Relaxed structures from a DFT study of interstitial B at the coherent twin boundary on (112) in Mo (Im-3m)

They can include metastable forms and reference structures, such as a clean host or a free molecule. Learned potentials proposed many of the starting structures, and made any amorphous part.

A guest at one site (BMo168), relaxed in r2SCAN with the slip held:
169
Lattice="0 -8.9119 0 8.1861 4.4559 0 0 0 36.1514" pbc="T T T"
Mo 0.916 -6.679 1.25
Mo 0.916 -2.222 1.25
Mo 3.644 -6.678 1.251
Mo 3.644 -2.223 1.25
Mo 6.373 -2.222 1.25
Mo 6.373 2.234 1.251
Mo 0.004 -8.907 2.533
Mo 0.003 -4.451 2.534
Mo 2.732 -4.451 2.534
Mo 5.461 -4.451 2.534
Mo 2.734 0.005 2.533
Mo 5.461 0.005 2.535
Mo 1.826 -6.681 3.822
Mo 1.826 -2.224 3.822
Mo 4.555 -2.225 3.821
Mo 7.284 -2.224 3.82
Mo 4.555 2.232 3.821
Mo 7.284 2.231 3.82
Mo 0.919 -4.455 5.098
Mo 3.648 -4.455 5.096
Mo 6.377 -4.455 5.098
Mo 0.92 0.001 5.096
Mo 3.648 0.001 5.097
Mo 6.376 0.001 5.098
Mo 2.719 -6.686 6.381
Mo 2.719 -2.23 6.381
Mo 5.448 -2.23 6.381
Mo 8.176 -2.23 6.382
Mo 5.448 2.226 6.381
Mo 8.176 2.226 6.382
Mo 1.816 -4.463 7.631
Mo 4.545 -4.463 7.632
Mo 7.273 -4.463 7.631
Mo 1.816 -0.007 7.632
Mo 4.545 -0.007 7.631
Mo 7.273 -0.007 7.632
Mo 0.879 -6.699 8.984
Mo 3.606 -6.698 8.984
Mo 0.879 -2.243 8.984
Mo 3.606 -2.243 8.984
Mo 6.335 -2.243 8.984
Mo 6.335 2.214 8.984
Mo 1.816 -4.463 10.337
Mo 4.545 -4.463 10.336
Mo 7.273 -4.463 10.337
Mo 1.816 -0.007 10.336
Mo 4.545 -0.007 10.336
Mo 7.273 -0.007 10.336
Mo 2.719 -6.686 11.587
Mo 2.719 -2.23 11.587
Mo 5.448 -2.23 11.586
Mo 8.176 -2.23 11.586
Mo 5.448 2.226 11.587
Mo 8.176 2.226 11.586
Mo 0.919 -4.455 12.87
Mo 3.648 -4.455 12.871
Mo 6.377 -4.455 12.87
Mo 0.92 0.001 12.871
Mo 3.648 0.001 12.87
Mo 6.376 0.001 12.87
Mo 1.826 -6.681 14.146
Mo 1.826 -2.224 14.146
Mo 4.555 -2.225 14.147
Mo 7.284 -2.224 14.148
Mo 4.555 2.232 14.147
Mo 7.284 2.231 14.148
Mo 0.004 -8.907 15.435
Mo 0.003 -4.451 15.434
Mo 2.732 -4.451 15.433
Mo 5.461 -4.451 15.434
Mo 2.734 0.005 15.435
Mo 5.461 0.005 15.433
Mo 0.916 -6.679 16.718
Mo 3.644 -6.678 16.717
Mo 0.916 -2.222 16.718
Mo 3.644 -2.223 16.717
Mo 6.373 -2.222 16.717
Mo 6.373 2.234 16.717
Mo 1.824 -4.45 17.999
Mo 4.556 -4.45 18
Mo 7.283 -4.45 18.001
Mo 1.825 0.006 17.998
Mo 4.557 0.006 18
Mo 7.283 0.006 17.997
Mo 0.009 -6.679 19.283
Mo 2.737 -6.68 19.282
Mo 0.009 -2.223 19.282
Mo 2.737 -2.222 19.282
Mo 5.464 -2.223 19.281
Mo 5.464 2.233 19.282
Mo 0.917 -4.452 20.557
Mo 3.646 -4.453 20.564
Mo 6.376 -4.453 20.568
Mo 0.915 0.003 20.569
Mo 3.641 0.003 20.562
Mo 6.376 0.004 20.564
Mo 1.822 -6.685 21.854
Mo 1.822 -2.225 21.854
Mo 4.551 -2.224 21.852
Mo 7.276 -2.228 21.853
Mo 4.551 2.226 21.852
Mo 7.276 2.23 21.853
Mo 0.002 -4.458 23.122
Mo 2.744 -4.458 23.102
Mo 5.454 -4.459 23.137
Mo 2.712 -0.002 23.135
Mo 5.433 -0.002 23.107
Mo 8.181 4.453 23.145
Mo 0.91 -6.69 24.416
Mo 3.647 -6.692 24.429
Mo 0.911 -2.235 24.418
Mo 3.647 -2.232 24.428
Mo 6.361 -2.249 24.418
Mo 6.361 2.236 24.418
Mo 1.868 -4.465 25.595
Mo 7.108 -0.012 25.564
Mo 4.565 -4.467 25.697
Mo 7.267 -4.47 25.701
Mo 1.799 -0.012 25.696
Mo 4.478 -0.012 25.683
Mo 0.044 -6.689 27.06
Mo 2.762 -6.711 27.06
B 0.38 -4.491 27.06
Mo 0.051 -2.279 27.06
Mo 2.763 -2.24 27.06
Mo 5.448 -2.236 27.06
Mo 5.449 2.193 27.06
Mo 4.565 -4.467 28.423
Mo 7.267 -4.47 28.418
Mo 1.799 -0.012 28.423
Mo 4.478 -0.012 28.436
Mo 1.868 -4.465 28.524
Mo 7.108 -0.012 28.555
Mo 0.91 -6.69 29.703
Mo 3.647 -6.692 29.691
Mo 0.911 -2.235 29.701
Mo 3.647 -2.232 29.692
Mo 6.361 -2.249 29.701
Mo 6.361 2.236 29.701
Mo 0.002 -4.458 30.998
Mo 2.744 -4.458 31.018
Mo 5.454 -4.459 30.982
Mo 2.712 -0.002 30.984
Mo 5.433 -0.002 31.012
Mo 8.181 4.453 30.974
Mo 1.822 -6.685 32.265
Mo 1.822 -2.225 32.266
Mo 4.551 -2.224 32.268
Mo 7.276 -2.228 32.266
Mo 4.551 2.226 32.267
Mo 7.276 2.23 32.266
Mo 0.917 -4.452 33.562
Mo 3.646 -4.453 33.555
Mo 6.376 -4.453 33.552
Mo 0.915 0.003 33.55
Mo 3.641 0.003 33.558
Mo 6.376 0.004 33.555
Mo 0.009 -6.679 34.837
Mo 2.737 -6.68 34.837
Mo 0.009 -2.223 34.837
Mo 2.737 -2.222 34.837
Mo 5.464 -2.223 34.838
Mo 5.464 2.233 34.838
Mo 1.824 -4.45 36.12
Mo 4.556 -4.45 36.12
Mo 7.283 -4.45 36.118
Mo 1.825 0.006 36.121
Mo 4.557 0.006 36.119
Mo 7.283 0.006 36.122

A guest at one site (BMo168), relaxed in r2SCAN with the slip held:
169
Lattice="0 -8.9119 0 8.1861 4.4559 0 0 0 36.1514" pbc="T T T"
Mo 0.883 -6.668 1.246
Mo 3.612 -6.668 1.246
Mo 0.883 -2.212 1.246
Mo 3.612 -2.212 1.246
Mo 6.34 -2.212 1.247
Mo 6.342 2.244 1.248
Mo 2.694 -4.442 2.53
Mo 5.423 -4.443 2.53
Mo 8.152 -4.442 2.53
Mo 2.694 0.014 2.53
Mo 5.423 0.014 2.53
Mo 8.152 0.013 2.53
Mo 1.787 -6.675 3.816
Mo 1.787 -2.219 3.815
Mo 4.515 -2.219 3.816
Mo 7.244 -2.219 3.816
Mo 4.515 2.237 3.816
Mo 7.244 2.237 3.816
Mo 0.878 -4.454 5.092
Mo 3.607 -4.454 5.092
Mo 6.335 -4.454 5.093
Mo 0.878 0.002 5.092
Mo 3.607 0.002 5.092
Mo 6.335 0.002 5.092
Mo 2.684 -6.691 6.375
Mo 2.684 -2.235 6.375
Mo 5.413 -2.235 6.374
Mo 8.141 -2.235 6.375
Mo 5.412 2.221 6.375
Mo 8.142 2.221 6.374
Mo 1.781 -4.475 7.63
Mo 4.509 -4.475 7.63
Mo 7.238 -4.475 7.63
Mo 1.781 -0.019 7.63
Mo 4.509 -0.019 7.63
Mo 7.238 -0.019 7.629
Mo 0.898 -6.725 8.976
Mo 3.627 -6.725 8.976
Mo 0.897 -2.269 8.976
Mo 3.626 -2.269 8.975
Mo 6.355 -2.269 8.976
Mo 6.355 2.187 8.975
Mo 1.863 -4.475 10.333
Mo 4.592 -4.475 10.334
Mo 7.321 -4.474 10.333
Mo 1.863 -0.018 10.333
Mo 4.592 -0.018 10.334
Mo 7.321 -0.019 10.333
Mo 0.028 -6.69 11.58
Mo 2.757 -6.69 11.581
Mo 0.028 -2.234 11.581
Mo 2.757 -2.234 11.581
Mo 5.485 -2.234 11.58
Mo 5.486 2.222 11.581
Mo 0.954 -4.453 12.866
Mo 3.682 -4.453 12.865
Mo 6.412 -4.453 12.866
Mo 0.954 0.003 12.866
Mo 3.682 0.003 12.865
Mo 6.412 0.003 12.865
Mo 1.854 -6.674 14.141
Mo 1.856 -2.218 14.141
Mo 4.585 -2.218 14.141
Mo 7.313 -2.218 14.141
Mo 4.585 2.238 14.141
Mo 7.314 2.238 14.142
Mo 0.027 -4.441 15.429
Mo 2.756 -4.441 15.43
Mo 5.484 -4.442 15.428
Mo 0.027 0.014 15.429
Mo 2.756 0.014 15.43
Mo 5.484 0.015 15.428
Mo 0.932 -6.667 16.71
Mo 3.657 -6.667 16.711
Mo 0.931 -2.211 16.714
Mo 3.658 -2.211 16.711
Mo 6.388 -2.211 16.71
Mo 6.387 2.245 16.714
Mo 1.834 -4.439 17.995
Mo 4.561 -4.44 17.996
Mo 7.289 -4.44 17.993
Mo 1.834 0.016 17.995
Mo 4.561 0.017 17.996
Mo 7.289 0.017 17.993
Mo 0.002 -6.67 19.269
Mo 2.74 -6.67 19.274
Mo 0.005 -2.214 19.28
Mo 2.733 -2.214 19.284
Mo 5.454 -2.214 19.268
Mo 5.46 2.242 19.277
Mo 6.352 -4.45 20.562
Mo 0.901 -4.443 20.556
Mo 3.635 -4.442 20.564
Mo 0.9 0.006 20.556
Mo 3.635 0.006 20.565
Mo 6.352 0.014 20.562
Mo 1.816 -6.68 21.802
Mo 7.209 -2.224 21.801
Mo 1.802 -2.226 21.864
Mo 4.51 -2.225 21.864
Mo 4.532 2.23 21.86
Mo 7.246 2.229 21.856
Mo 2.684 -4.469 23.143
Mo 2.683 -0.002 23.143
Mo 8.126 0.037 23.112
Mo 8.124 4.404 23.113
Mo 5.398 -4.47 23.152
Mo 5.399 -0.001 23.153
Mo 0.666 -6.698 24.14
Mo 0.891 -2.25 24.438
Mo 6.265 -2.246 24.434
Mo 3.605 -6.704 24.464
Mo 3.593 -2.247 24.467
Mo 6.35 2.21 24.459
Mo 1.765 -4.526 25.703
Mo 4.505 -4.493 25.741
Mo 7.226 -4.481 25.671
Mo 1.764 -0.012 25.704
Mo 4.504 -0.027 25.743
Mo 7.228 -0.04 25.672
B 1.838 -6.741 25.777
Mo 0.036 -6.743 27.058
Mo 0.074 -2.285 27.068
Mo 2.774 -2.286 27.105
Mo 5.478 -2.284 27.085
Mo 5.596 2.176 27.091
Mo 2.996 -6.736 27.402
Mo 1.902 -4.483 28.444
Mo 7.351 -4.478 28.407
Mo 1.902 -0.037 28.445
Mo 7.353 -0.043 28.406
Mo 4.646 -4.461 28.473
Mo 4.65 -0.06 28.47
Mo 0.972 -6.702 29.715
Mo 0.964 -2.246 29.692
Mo 3.695 -2.245 29.705
Mo 6.445 -2.246 29.702
Mo 6.444 2.211 29.702
Mo 3.729 -6.7 29.796
Mo 0.037 -4.464 30.979
Mo 2.761 -4.456 30.998
Mo 5.505 -4.452 30.992
Mo 0.037 -0.005 30.979
Mo 2.762 -0.014 30.998
Mo 5.505 -0.016 30.991
Mo 1.835 -6.681 32.278
Mo 1.836 -2.226 32.266
Mo 4.571 -2.226 32.266
Mo 7.299 -2.225 32.266
Mo 4.576 2.231 32.284
Mo 7.298 2.23 32.266
Mo 0.919 -4.446 33.552
Mo 3.649 -4.444 33.556
Mo 6.381 -4.446 33.553
Mo 0.92 0.008 33.552
Mo 3.649 0.006 33.555
Mo 6.381 0.009 33.553
Mo 2.724 -6.67 34.841
Mo 2.724 -2.215 34.836
Mo 5.454 -2.214 34.836
Mo 8.181 -2.214 34.839
Mo 5.454 2.242 34.84
Mo 8.182 2.241 34.836
Mo 1.802 -4.44 36.118
Mo 4.531 -4.44 36.117
Mo 7.26 -4.44 36.116
Mo 1.802 0.015 36.118
Mo 4.531 0.015 36.117
Mo 7.26 0.016 36.117

A guest at one site (BMo168), relaxed in r2SCAN with the slip held:
169
Lattice="0 -8.9119 0 8.1861 4.4559 0 0 0 36.1514" pbc="T T T"
Mo 0.904 -6.682 1.241
Mo 3.632 -6.682 1.241
Mo 0.904 -2.226 1.24
Mo 3.633 -2.226 1.241
Mo 6.362 -2.226 1.241
Mo 6.361 2.23 1.241
Mo 2.722 -4.454 2.524
Mo 5.45 -4.454 2.524
Mo 8.179 -4.454 2.524
Mo 2.722 0.002 2.524
Mo 5.45 0.003 2.524
Mo 8.179 0.002 2.524
Mo 1.817 -6.682 3.811
Mo 1.817 -2.226 3.811
Mo 4.546 -2.226 3.811
Mo 7.275 -2.226 3.811
Mo 4.546 2.23 3.811
Mo 7.275 2.23 3.811
Mo 0.912 -4.453 5.087
Mo 3.641 -4.454 5.086
Mo 6.37 -4.454 5.087
Mo 0.912 0.002 5.087
Mo 3.641 0.002 5.086
Mo 6.37 0.002 5.087
Mo 2.717 -6.682 6.37
Mo 2.717 -2.226 6.37
Mo 5.445 -2.226 6.369
Mo 8.174 -2.226 6.37
Mo 5.445 2.23 6.369
Mo 8.174 2.23 6.37
Mo 1.818 -4.454 7.62
Mo 4.547 -4.454 7.62
Mo 7.275 -4.454 7.62
Mo 1.818 0.002 7.62
Mo 4.547 0.002 7.62
Mo 7.275 0.002 7.62
Mo 0.894 -6.682 8.973
Mo 3.623 -6.682 8.973
Mo 0.895 -2.226 8.973
Mo 3.623 -2.226 8.972
Mo 6.351 -2.226 8.973
Mo 6.351 2.23 8.973
Mo 1.808 -4.454 10.325
Mo 4.537 -4.454 10.324
Mo 7.267 -4.454 10.325
Mo 1.808 0.003 10.325
Mo 4.537 0.002 10.324
Mo 7.267 0.003 10.325
Mo 2.707 -6.682 11.576
Mo 2.708 -2.226 11.577
Mo 5.436 -2.226 11.576
Mo 8.163 -2.226 11.576
Mo 5.436 2.23 11.577
Mo 8.164 2.23 11.577
Mo 0.902 -4.453 12.86
Mo 3.63 -4.454 12.86
Mo 6.359 -4.454 12.859
Mo 0.902 0.002 12.86
Mo 3.63 0.003 12.86
Mo 6.359 0.003 12.859
Mo 1.803 -6.682 14.135
Mo 1.805 -2.226 14.134
Mo 4.534 -2.226 14.135
Mo 7.263 -2.226 14.134
Mo 4.534 2.23 14.137
Mo 7.264 2.23 14.138
Mo 2.708 -4.453 15.424
Mo 5.436 -4.454 15.423
Mo 8.167 -4.455 15.423
Mo 2.708 0.002 15.424
Mo 5.436 0.003 15.423
Mo 8.167 0.003 15.423
Mo 0.896 -6.682 16.701
Mo 3.616 -6.682 16.708
Mo 0.89 -2.226 16.715
Mo 3.61 -2.226 16.697
Mo 6.343 -2.226 16.699
Mo 6.347 2.23 16.711
Mo 1.805 -4.45 17.995
Mo 4.522 -4.458 17.989
Mo 7.256 -4.457 17.984
Mo 1.805 -0.001 17.995
Mo 4.522 0.006 17.989
Mo 7.256 0.006 17.984
Mo 0 -6.682 19.221
Mo 5.393 -2.226 19.222
Mo 2.719 -6.682 19.28
Mo 2.702 -2.226 19.286
Mo 5.437 2.23 19.279
Mo 8.179 2.23 19.282
Mo 6.337 -4.499 20.538
Mo 6.337 0.047 20.538
Mo 0.895 -4.455 20.567
Mo 3.613 -4.462 20.58
Mo 0.895 0.004 20.567
Mo 3.613 0.011 20.58
Mo 7.062 -2.226 21.566
Mo 1.815 -6.682 21.891
Mo 1.801 -2.226 21.886
Mo 4.48 -2.226 21.863
Mo 4.557 2.23 21.88
Mo 7.28 2.23 21.868
Mo 5.475 -4.447 23.14
Mo 5.475 -0.005 23.14
Mo 0.019 -8.884 23.169
B 0.047 -6.682 23.189
Mo 0.019 -4.479 23.169
Mo 2.751 -4.456 23.188
Mo 2.751 0.005 23.188
Mo 3.689 -2.226 24.445
Mo 6.424 -2.226 24.44
Mo 6.446 2.23 24.446
Mo 3.771 -6.682 24.463
Mo 0.957 -2.226 24.461
Mo 1.2 -6.682 24.818
Mo 7.344 -4.451 25.732
Mo 4.627 -4.45 25.721
Mo 4.627 -0.002 25.721
Mo 7.344 -0.001 25.732
Mo 1.914 -4.395 25.769
Mo 1.914 -0.056 25.769
Mo 0.052 -2.226 27.088
Mo 2.795 -2.226 27.084
Mo 5.507 -2.226 27.088
Mo 5.527 2.23 27.079
Mo 0.021 -6.682 27.152
Mo 2.819 -6.682 27.158
Mo 4.562 -4.445 28.441
Mo 4.562 -0.006 28.441
Mo 1.831 -4.462 28.46
Mo 7.282 -4.46 28.452
Mo 1.831 0.011 28.46
Mo 7.282 0.008 28.452
Mo 0.925 -6.682 29.725
Mo 3.663 -6.682 29.693
Mo 0.931 -2.226 29.697
Mo 3.654 -2.226 29.698
Mo 6.382 -2.226 29.707
Mo 6.386 2.23 29.692
Mo 2.729 -4.453 30.986
Mo 5.455 -4.453 30.983
Mo 8.182 -4.456 30.986
Mo 2.729 0.001 30.986
Mo 5.455 0.002 30.983
Mo 8.182 0.004 30.986
Mo 1.821 -6.682 32.26
Mo 1.818 -2.226 32.261
Mo 4.547 -2.226 32.261
Mo 7.273 -2.226 32.265
Mo 4.55 2.23 32.259
Mo 7.276 2.23 32.259
Mo 0.912 -4.453 33.549
Mo 3.641 -4.453 33.549
Mo 6.369 -4.453 33.548
Mo 0.912 0.002 33.549
Mo 3.641 0.001 33.549
Mo 6.369 0.002 33.548
Mo 0 -6.682 34.83
Mo 2.728 -6.682 34.831
Mo 2.728 -2.226 34.83
Mo 5.456 -2.226 34.831
Mo 5.457 2.23 34.829
Mo 8.185 2.23 34.83
Mo 1.815 -4.453 36.112
Mo 4.544 -4.454 36.111
Mo 7.272 -4.454 36.112
Mo 1.815 0.002 36.112
Mo 4.544 0.002 36.111
Mo 7.272 0.003 36.112

A guest at one site (BMo168), relaxed in r2SCAN with the slip held:
169
Lattice="0 -8.9119 0 8.1861 4.4559 0 0 0 36.1514" pbc="T T T"
Mo 0.909 -6.696 1.227
Mo 3.638 -6.696 1.227
Mo 0.909 -2.24 1.227
Mo 3.638 -2.24 1.227
Mo 6.367 -2.24 1.227
Mo 6.367 2.216 1.227
Mo 2.727 -4.466 2.509
Mo 5.455 -4.466 2.509
Mo 2.727 -0.01 2.509
Mo 5.455 -0.01 2.509
Mo 8.184 -0.01 2.509
Mo 8.184 4.446 2.509
Mo 1.821 -6.689 3.797
Mo 1.821 -2.233 3.797
Mo 4.549 -2.233 3.796
Mo 7.278 -2.233 3.796
Mo 4.55 2.223 3.796
Mo 7.278 2.223 3.797
Mo 0.915 -4.454 5.072
Mo 3.643 -4.454 5.071
Mo 6.373 -4.454 5.071
Mo 0.915 0.002 5.072
Mo 3.643 0.002 5.071
Mo 6.373 0.002 5.071
Mo 2.716 -6.673 6.355
Mo 2.715 -2.217 6.357
Mo 5.443 -2.218 6.354
Mo 8.171 -2.217 6.356
Mo 5.443 2.238 6.356
Mo 8.173 2.239 6.356
Mo 1.818 -4.434 7.603
Mo 4.546 -4.433 7.603
Mo 7.274 -4.435 7.602
Mo 1.818 0.022 7.603
Mo 4.546 0.022 7.603
Mo 7.274 0.023 7.602
Mo 0.871 -6.641 8.958
Mo 3.595 -6.641 8.959
Mo 0.872 -2.185 8.962
Mo 3.598 -2.185 8.957
Mo 6.327 -2.185 8.958
Mo 6.33 2.271 8.96
Mo 1.778 -4.433 10.309
Mo 4.506 -4.435 10.309
Mo 7.233 -4.436 10.306
Mo 1.778 0.019 10.308
Mo 4.506 0.021 10.31
Mo 7.233 0.022 10.306
Mo 2.686 -6.675 11.555
Mo 2.682 -2.219 11.57
Mo 5.399 -2.219 11.551
Mo 8.132 -2.219 11.552
Mo 5.407 2.237 11.563
Mo 8.137 2.237 11.565
Mo 0.872 -4.45 12.839
Mo 6.323 -4.46 12.845
Mo 0.872 -0.004 12.839
Mo 6.323 0.005 12.845
Mo 3.607 -4.452 12.85
Mo 3.607 -0.003 12.85
Mo 1.799 -6.689 14.069
Mo 1.79 -2.233 14.134
Mo 4.499 -2.234 14.139
Mo 7.191 -2.233 14.069
Mo 4.516 2.222 14.134
Mo 7.234 2.222 14.132
Mo 2.684 -4.467 15.421
Mo 5.402 -4.473 15.435
Mo 2.684 -0.006 15.422
Mo 5.402 -0.003 15.434
Mo 8.126 0.036 15.392
Mo 8.125 4.399 15.391
Mo 0.663 -6.696 16.403
Mo 3.613 -6.694 16.744
Mo 0.893 -2.237 16.723
Mo 3.595 -2.238 16.742
Mo 6.274 -2.24 16.72
Mo 6.355 2.216 16.736
B 1.822 -6.672 18.022
Mo 1.822 -4.485 18.022
Mo 4.556 -4.473 18.046
Mo 7.274 -4.463 17.998
Mo 1.822 0.023 18.022
Mo 4.555 -0.007 18.046
Mo 7.273 -0.017 17.998
Mo 0.031 -6.694 19.301
Mo 0.048 -2.238 19.303
Mo 2.75 -2.237 19.321
Mo 5.474 -2.24 19.309
Mo 5.555 2.216 19.324
Mo 2.98 -6.696 19.641
Mo 0.959 -4.467 20.623
Mo 6.427 -4.459 20.61
Mo 0.959 -0.006 20.622
Mo 6.427 -0.017 20.61
Mo 3.703 -4.42 20.652
Mo 3.704 -0.056 20.653
Mo 1.853 -2.233 21.91
Mo 4.595 -2.234 21.912
Mo 7.313 -2.234 21.91
Mo 7.33 2.222 21.905
Mo 1.844 -6.689 21.975
Mo 4.639 2.223 21.975
Mo 0.036 -4.452 23.194
Mo 2.772 -4.45 23.205
Mo 5.506 -4.45 23.199
Mo 0.036 -0.003 23.194
Mo 2.772 -0.004 23.205
Mo 5.506 -0.004 23.199
Mo 0.957 -6.675 24.489
Mo 3.697 -6.675 24.493
Mo 0.961 -2.219 24.474
Mo 3.692 -2.219 24.48
Mo 6.423 -2.219 24.482
Mo 6.431 2.237 24.493
Mo 1.865 -4.433 25.736
Mo 4.596 -4.434 25.738
Mo 7.324 -4.435 25.735
Mo 1.865 0.019 25.736
Mo 4.596 0.02 25.738
Mo 7.324 0.021 25.735
Mo 0.048 -6.641 27.085
Mo 2.772 -6.641 27.086
Mo 0.046 -2.185 27.087
Mo 2.772 -2.185 27.083
Mo 5.5 -2.185 27.084
Mo 5.502 2.271 27.086
Mo 1.826 -4.434 28.442
Mo 4.555 -4.433 28.443
Mo 7.283 -4.434 28.441
Mo 1.826 0.022 28.441
Mo 4.555 0.021 28.442
Mo 7.283 0.023 28.441
Mo 0.928 -6.673 29.689
Mo 3.658 -6.673 29.688
Mo 0.928 -2.217 29.687
Mo 3.656 -2.217 29.688
Mo 6.387 -2.217 29.688
Mo 6.386 2.238 29.69
Mo 0 -8.91 30.973
Mo 0 -4.454 30.973
Mo 2.728 -4.454 30.973
Mo 5.457 -4.454 30.973
Mo 2.728 0.002 30.973
Mo 5.457 0.002 30.973
Mo 1.823 -6.689 32.248
Mo 1.823 -2.233 32.248
Mo 4.552 -2.233 32.247
Mo 7.28 -2.233 32.248
Mo 4.551 2.223 32.248
Mo 7.28 2.223 32.248
Mo 0.917 -4.466 33.535
Mo 3.645 -4.466 33.535
Mo 6.374 -4.466 33.535
Mo 0.917 -0.01 33.535
Mo 3.645 -0.01 33.535
Mo 6.374 -0.01 33.535
Mo 0.005 -6.696 34.817
Mo 2.734 -6.696 34.817
Mo 0.005 -2.24 34.817
Mo 2.734 -2.24 34.817
Mo 5.462 -2.24 34.817
Mo 5.462 2.216 34.817
Mo 1.822 -4.469 36.098
Mo 4.55 -4.469 36.098
Mo 7.279 -4.469 36.098
Mo 1.822 -0.014 36.098
Mo 4.55 -0.013 36.098
Mo 7.279 -0.013 36.098
